Relaxed structures from a DFT study of atomic Si adsorbed on Si-terminated ZrSi2(021) (axes c < a < b)

They can include metastable forms and reference structures, such as a clean host or a free molecule. Learned potentials proposed many of the starting structures, and made any amorphous part.

A slab (Si37Zr18), relaxed in rev-vdW-DF2 with the first 30 atoms held:
55
Lattice="9.9472 0 0 -3.7619 9.2084 0 0 0 22.5" pbc="T T F"
Si 2.498 0.55 6
Si 4.559 3.619 6
Si 6.621 6.689 6
Si 7.399 1.712 6.352
Si -0.487 4.781 6.352
Si 1.575 7.851 6.352
Zr 9.669 0.187 7.045
Zr 1.783 3.256 7.045
Zr 3.845 6.326 7.045
Zr 4.782 1.242 7.301
Zr 6.844 4.311 7.301
Zr -1.041 7.381 7.301
Si -0.833 2.787 7.994
Si 1.229 5.856 7.994
Si 3.291 8.926 7.994
Si 2.007 0.879 8.345
Si 4.068 3.949 8.345
Si 6.13 7.018 8.345
Si 5.917 2.707 9.291
Si -1.969 5.777 9.291
Si 0.093 8.846 9.291
Si 8.756 0.8 9.642
Si 0.871 3.869 9.642
Si 2.932 6.939 9.642
Zr 3.141 2.345 10.335
Zr 5.202 5.414 10.335
Zr -2.683 8.484 10.335
Zr 6.14 0.33 10.591
Zr 8.202 3.4 10.591
Zr 0.316 6.469 10.591
Si 0.51 1.878 11.28
Si 2.578 4.956 11.28
Si 4.646 8.015 11.297
Si 5.398 3.058 11.658
Si -2.499 6.133 11.678
Si -0.428 9.193 11.658
Si 7.221 1.828 12.585
Si -0.687 4.916 12.629
Si 1.401 7.972 12.585
Si 2.244 2.947 12.98
Si 4.295 5.988 12.981
Si -3.557 9.107 12.981
Zr 4.544 1.403 13.638
Zr 6.59 4.452 13.655
Zr -1.267 7.563 13.655
Zr -0.407 2.491 13.876
Zr 1.664 5.574 13.876
Zr 3.714 8.641 13.852
Si 1.826 1.042 14.509
Si 3.85 4.055 14.509
Si 5.912 7.165 14.487
Si 7.024 1.957 14.924
Si 1.206 8.105 14.924
Si -0.864 5.035 15.015
Si 7.324 6.216 16.013

A slab (Si37Zr18), relaxed in rev-vdW-DF2 with the first 30 atoms held:
55
Lattice="9.9472 0 0 -3.7619 9.2084 0 0 0 22.5" pbc="T T F"
Si 2.498 0.55 6
Si 4.559 3.619 6
Si 6.621 6.689 6
Si 7.399 1.712 6.352
Si -0.487 4.781 6.352
Si 1.575 7.851 6.352
Zr 9.669 0.187 7.045
Zr 1.783 3.256 7.045
Zr 3.845 6.326 7.045
Zr 4.782 1.242 7.301
Zr 6.844 4.311 7.301
Zr -1.041 7.381 7.301
Si -0.833 2.787 7.994
Si 1.229 5.856 7.994
Si 3.291 8.926 7.994
Si 2.007 0.879 8.345
Si 4.068 3.949 8.345
Si 6.13 7.018 8.345
Si 5.917 2.707 9.291
Si -1.969 5.777 9.291
Si 0.093 8.846 9.291
Si 8.756 0.8 9.642
Si 0.871 3.869 9.642
Si 2.932 6.939 9.642
Zr 3.141 2.345 10.335
Zr 5.202 5.414 10.335
Zr -2.683 8.484 10.335
Zr 6.14 0.33 10.591
Zr 8.202 3.4 10.591
Zr 0.316 6.469 10.591
Si 0.499 1.875 11.286
Si 2.577 4.968 11.286
Si 4.631 8.025 11.278
Si 5.418 3.047 11.662
Si -2.479 6.12 11.653
Si -0.41 9.179 11.662
Si 7.234 1.83 12.611
Si -0.638 4.883 12.613
Si 1.403 7.959 12.611
Si 2.237 2.952 12.827
Si 4.318 6.065 12.973
Si -3.62 9.056 12.973
Zr 6.642 4.48 13.639
Zr -1.274 7.505 13.639
Zr 4.536 1.408 13.669
Zr -0.354 2.5 13.86
Zr 1.676 5.521 13.86
Zr 3.72 8.637 13.879
Si 1.846 0.796 14.502
Si 4.084 4.128 14.502
Si 5.941 7.145 14.541
Si 7.042 1.972 14.951
Si -0.907 5.063 14.961
Si 1.199 8.083 14.951
Si 2.158 3.005 15.286
